Relaxed surfaces of Fe2W3O12 (R-3)

Miller indices refer to the conventional cell with roughly a = 9.3 Å, c = 24.1 Å. A slab's termination, or an adsorbate's site, needn't be the most stable one. Unless it was free, the lattice is the bulk crystal's, which may come from another functional.

A (01-12) slab with OH added as an adsorbate (8 Fe, 1 H, 49 O and 12 W atoms, net moment 1 μB), relaxed in r2SCAN with the first 36 atoms held:
70
Lattice="9.1876 0 0 0 9.615 0 0 0 28.1809" pbc="T T F"
O 3.669 1.917 6.082
O 0.503 6.449 6.284
O 3.143 6.511 7.427
W 3.185 1.311 7.6
W 1.421 6.019 7.656
O 3.585 9.171 7.699
O 1.399 1.533 7.808
O 1.291 4.234 7.942
O 7.772 4.054 8.223
O 7.92 1.346 8.331
Fe 4.479 7.575 8.26
O 6.177 8.604 8.285
Fe 0.094 2.777 8.378
O 5.558 5.926 8.383
O 4.108 2.191 8.871
O 0.769 6.892 9.082
W 7.115 0.102 9.312
W 6.672 4.92 9.323
O 4.052 7.671 10.129
O 8.32 8.8 10.23
O 0.316 2.853 10.277
O 5.805 3.774 10.373
O 7.629 5.987 10.357
O 6.019 0.883 10.468
Fe 4.579 2.28 10.757
Fe 0.004 7.14 10.838
O 3.328 0.703 11.127
O 3.053 3.486 11.17
W 1.322 3.714 11.496
O 0.945 5.438 11.465
W 3.268 8.582 11.465
O 1.565 8.122 11.557
O 8.283 7.38 12.599
O 5.104 2.249 12.698
O 4.086 8.205 12.987
O 0.908 3.074 13.084
O 7.678 2.239 14.07
W 5.944 1.889 14.206
W 7.87 6.774 14.209
O 8.182 5.032 14.269
O 5.727 0.191 14.64
O 6.148 7.049 14.556
Fe 9.164 3.325 14.81
Fe 4.532 8.102 14.964
O 1.488 4.641 15.269
O 2.998 9.352 15.282
O 1.082 1.797 15.401
O 8.873 7.628 15.426
O 5.211 2.935 15.465
O 3.457 6.545 15.451
W 2.095 0.766 16.402
O 8.397 3.355 16.545
W 2.417 5.498 16.49
O 5.009 8.388 16.877
O 3.215 1.773 17.335
Fe 4.923 3.056 17.333
O 3.655 4.515 17.326
O 1.59 6.964 17.326
Fe 0.019 7.767 17.368
O 1.021 9.375 17.454
O 8.286 6.293 17.84
O 7.786 8.813 17.786
O 5.844 1.452 17.858
O 6.293 4.239 17.918
O 1.106 4.541 17.866
W 8.112 4.414 17.985
W 6.037 9.279 18.033
H 1.511 4.196 18.665
O 8.448 3.682 19.492
O 5.538 8.833 19.6

A (01-12) slab with OH added as an adsorbate (8 Fe, 1 H, 49 O and 12 W atoms, net moment 1 μB), relaxed in r2SCAN with the first 36 atoms held:
70
Lattice="9.1876 0 0 0 9.615 0 0 0 28.1809" pbc="T T F"
O 3.669 1.917 6.082
O 0.503 6.449 6.284
O 3.143 6.511 7.427
W 3.185 1.311 7.6
W 1.421 6.019 7.656
O 3.585 9.171 7.699
O 1.399 1.533 7.808
O 1.291 4.234 7.942
O 7.772 4.054 8.223
O 7.92 1.346 8.331
Fe 4.479 7.575 8.26
O 6.177 8.604 8.285
Fe 0.094 2.777 8.378
O 5.558 5.926 8.383
O 4.108 2.191 8.871
O 0.769 6.892 9.082
W 7.115 0.102 9.312
W 6.672 4.92 9.323
O 4.052 7.671 10.129
O 8.32 8.8 10.23
O 0.316 2.853 10.277
O 5.805 3.774 10.373
O 7.629 5.987 10.357
O 6.019 0.883 10.468
Fe 4.579 2.28 10.757
Fe 0.004 7.14 10.838
O 3.328 0.703 11.127
O 3.053 3.486 11.17
W 1.322 3.714 11.496
O 0.945 5.438 11.465
W 3.268 8.582 11.465
O 1.565 8.122 11.557
O 8.283 7.38 12.599
O 5.104 2.249 12.698
O 4.086 8.205 12.987
O 0.908 3.074 13.084
O 7.603 2.45 14.136
W 5.91 1.956 14.237
O 8.319 5.116 14.297
W 7.946 6.845 14.251
O 5.868 0.236 14.649
O 6.216 7.13 14.554
Fe 0.018 3.357 14.838
Fe 4.613 8.238 14.907
O 3.181 0.047 15.085
O 1.677 4.429 15.225
O 3.405 6.715 15.278
O 9.071 7.768 15.339
O 0.826 1.663 15.401
O 5.101 2.926 15.518
W 2.094 0.794 16.276
W 2.491 5.574 16.287
O 8.545 3.588 16.65
O 4.918 8.377 16.833
O 7.63 6.317 16.987
O 7.765 9.12 17.237
O 3.011 1.935 17.301
O 3.559 4.632 17.345
O 1.236 6.4 17.252
Fe 9.073 7.801 17.257
O 1.364 9.148 17.273
Fe 4.664 2.989 17.381
W 7.695 4.701 17.774
O 5.601 1.402 17.939
W 6.068 9.277 17.881
O 6.044 4.072 18.125
O 8.983 7.661 18.986
O 8.593 4.887 19.232
H 9.1 6.722 19.261
O 5.97 8.61 19.445

A (01-12) slab (8 Fe, 48 O and 12 W atoms), relaxed in r2SCAN with the first 36 atoms held:
68
Lattice="9.1876 0 0 0 9.615 0 0 0 28.1809" pbc="T T F"
O 3.669 1.917 6.082
O 0.503 6.449 6.284
O 3.143 6.511 7.427
W 3.185 1.311 7.6
W 1.421 6.019 7.656
O 3.585 9.171 7.699
O 1.399 1.533 7.808
O 1.291 4.234 7.942
O 7.772 4.054 8.223
O 7.92 1.346 8.331
Fe 4.479 7.575 8.26
O 6.177 8.604 8.285
Fe 0.094 2.777 8.378
O 5.558 5.926 8.383
O 4.108 2.191 8.871
O 0.769 6.892 9.082
W 7.115 0.102 9.312
W 6.672 4.92 9.323
O 4.052 7.671 10.129
O 8.32 8.8 10.23
O 0.316 2.853 10.277
O 5.805 3.774 10.373
O 7.629 5.987 10.357
O 6.019 0.883 10.468
Fe 4.579 2.28 10.757
Fe 0.004 7.14 10.838
O 3.328 0.703 11.127
O 3.053 3.486 11.17
W 1.322 3.714 11.496
O 0.945 5.438 11.465
W 3.268 8.582 11.465
O 1.565 8.122 11.557
O 8.283 7.38 12.599
O 5.104 2.249 12.698
O 4.086 8.205 12.987
O 0.908 3.074 13.084
O 7.624 2.349 14.128
W 5.924 1.878 14.22
O 8.265 5.035 14.245
W 7.875 6.755 14.195
O 6.143 6.976 14.519
O 5.87 0.142 14.557
Fe 0.005 3.318 14.851
Fe 4.614 8.179 14.926
O 3.177 9.575 15.212
O 1.583 4.453 15.327
O 3.39 6.681 15.315
O 0.867 1.645 15.446
O 8.878 7.644 15.397
O 5.135 2.788 15.556
W 2.078 0.74 16.366
W 2.521 5.535 16.364
O 8.44 3.555 16.611
O 5.085 8.272 16.812
O 3.634 4.539 17.316
Fe 9.094 7.693 17.297
O 3.009 1.863 17.387
Fe 4.712 2.887 17.425
O 1.402 6.399 17.447
O 1.279 9.112 17.355
O 7.883 6.234 17.692
O 7.791 8.93 17.883
O 5.596 1.289 17.994
W 7.772 4.454 18.016
W 6.003 9.149 18.087
O 6.054 3.949 18.249
O 8.688 4.066 19.401
O 5.518 8.537 19.601

A (01-12) slab (8 Fe, 48 O and 12 W atoms), relaxed in HSE06+D4 with the first 36 atoms held:
68
Lattice="9.1876 0 0 0 9.615 0 0 0 28.1809" pbc="T T F"
O 3.669 1.917 6.082
O 0.503 6.449 6.284
O 3.143 6.511 7.427
W 3.185 1.311 7.6
W 1.421 6.019 7.656
O 3.585 9.171 7.699
O 1.399 1.533 7.808
O 1.291 4.234 7.942
O 7.772 4.054 8.223
O 7.92 1.346 8.331
Fe 4.479 7.575 8.26
O 6.177 8.604 8.285
Fe 0.094 2.777 8.378
O 5.558 5.926 8.383
O 4.108 2.191 8.871
O 0.769 6.892 9.082
W 7.115 0.102 9.312
W 6.672 4.92 9.323
O 4.052 7.671 10.129
O 8.32 8.8 10.23
O 0.316 2.853 10.277
O 5.805 3.774 10.373
O 7.629 5.987 10.357
O 6.019 0.883 10.468
Fe 4.579 2.28 10.757
Fe 0.004 7.14 10.838
O 3.328 0.703 11.127
O 3.053 3.486 11.17
W 1.322 3.714 11.496
O 0.945 5.438 11.465
W 3.268 8.582 11.465
O 1.565 8.122 11.557
O 8.283 7.38 12.599
O 5.104 2.249 12.698
O 4.086 8.205 12.987
O 0.908 3.074 13.084
O 7.622 2.308 14.115
W 5.92 1.875 14.209
O 8.207 5.008 14.197
W 7.86 6.729 14.172
O 6.146 6.986 14.504
O 5.823 0.155 14.561
Fe 9.169 3.315 14.829
Fe 4.6 8.169 14.919
O 3.121 9.522 15.214
O 1.517 4.505 15.314
O 3.414 6.637 15.275
O 0.889 1.673 15.44
O 8.866 7.561 15.395
O 5.139 2.801 15.521
W 2.518 5.534 16.329
W 2.057 0.728 16.357
O 8.393 3.538 16.579
O 5.058 8.26 16.803
O 3.595 4.497 17.263
Fe 9.094 7.658 17.293
O 1.218 9.136 17.338
O 3.029 1.81 17.369
Fe 4.706 2.874 17.389
O 1.465 6.441 17.425
O 7.956 6.168 17.752
O 5.635 1.283 17.913
O 7.757 8.868 17.854
W 7.761 4.395 18.011
W 5.988 9.144 18.054
O 6.028 3.955 18.215
O 8.656 3.91 19.369
O 5.483 8.584 19.572

A (01-12) slab with OH added as an adsorbate (8 Fe, 1 H, 49 O and 12 W atoms, net moment 1 μB), relaxed in HSE06+D4 with the first 36 atoms held:
70
Lattice="9.1876 0 0 0 9.615 0 0 0 28.1809" pbc="T T F"
O 3.669 1.917 6.082
O 0.503 6.449 6.284
O 3.143 6.511 7.427
W 3.185 1.311 7.6
W 1.421 6.019 7.656
O 3.585 9.171 7.699
O 1.399 1.533 7.808
O 1.291 4.234 7.942
O 7.772 4.054 8.223
O 7.92 1.346 8.331
Fe 4.479 7.575 8.26
O 6.177 8.604 8.285
Fe 0.094 2.777 8.378
O 5.558 5.926 8.383
O 4.108 2.191 8.871
O 0.769 6.892 9.082
W 7.115 0.102 9.312
W 6.672 4.92 9.323
O 4.052 7.671 10.129
O 8.32 8.8 10.23
O 0.316 2.853 10.277
O 5.805 3.774 10.373
O 7.629 5.987 10.357
O 6.019 0.883 10.468
Fe 4.579 2.28 10.757
Fe 0.004 7.14 10.838
O 3.328 0.703 11.127
O 3.053 3.486 11.17
W 1.322 3.714 11.496
O 0.945 5.438 11.465
W 3.268 8.582 11.465
O 1.565 8.122 11.557
O 8.283 7.38 12.599
O 5.104 2.249 12.698
O 4.086 8.205 12.987
O 0.908 3.074 13.084
O 7.6 2.436 14.128
W 5.912 1.955 14.224
W 7.938 6.839 14.235
O 8.294 5.115 14.281
O 6.222 7.139 14.541
O 5.845 0.246 14.632
Fe 0.008 3.364 14.822
Fe 4.612 8.236 14.901
O 3.149 0.017 15.081
O 1.651 4.464 15.203
O 3.427 6.693 15.268
O 9.058 7.752 15.316
O 0.845 1.683 15.388
O 5.105 2.922 15.493
W 2.082 0.787 16.259
W 2.493 5.573 16.265
O 8.531 3.586 16.634
O 4.921 8.385 16.819
O 7.651 6.307 16.979
O 1.265 6.419 17.228
Fe 9.072 7.787 17.235
O 7.75 9.096 17.228
O 1.326 9.163 17.249
O 3.024 1.903 17.274
O 3.537 4.604 17.309
Fe 4.665 2.977 17.353
W 7.69 4.694 17.753
O 5.616 1.401 17.906
W 6.065 9.278 17.866
O 6.037 4.083 18.083
O 8.994 7.641 18.964
O 8.585 4.869 19.204
H 9.086 6.695 19.22
O 5.954 8.619 19.422
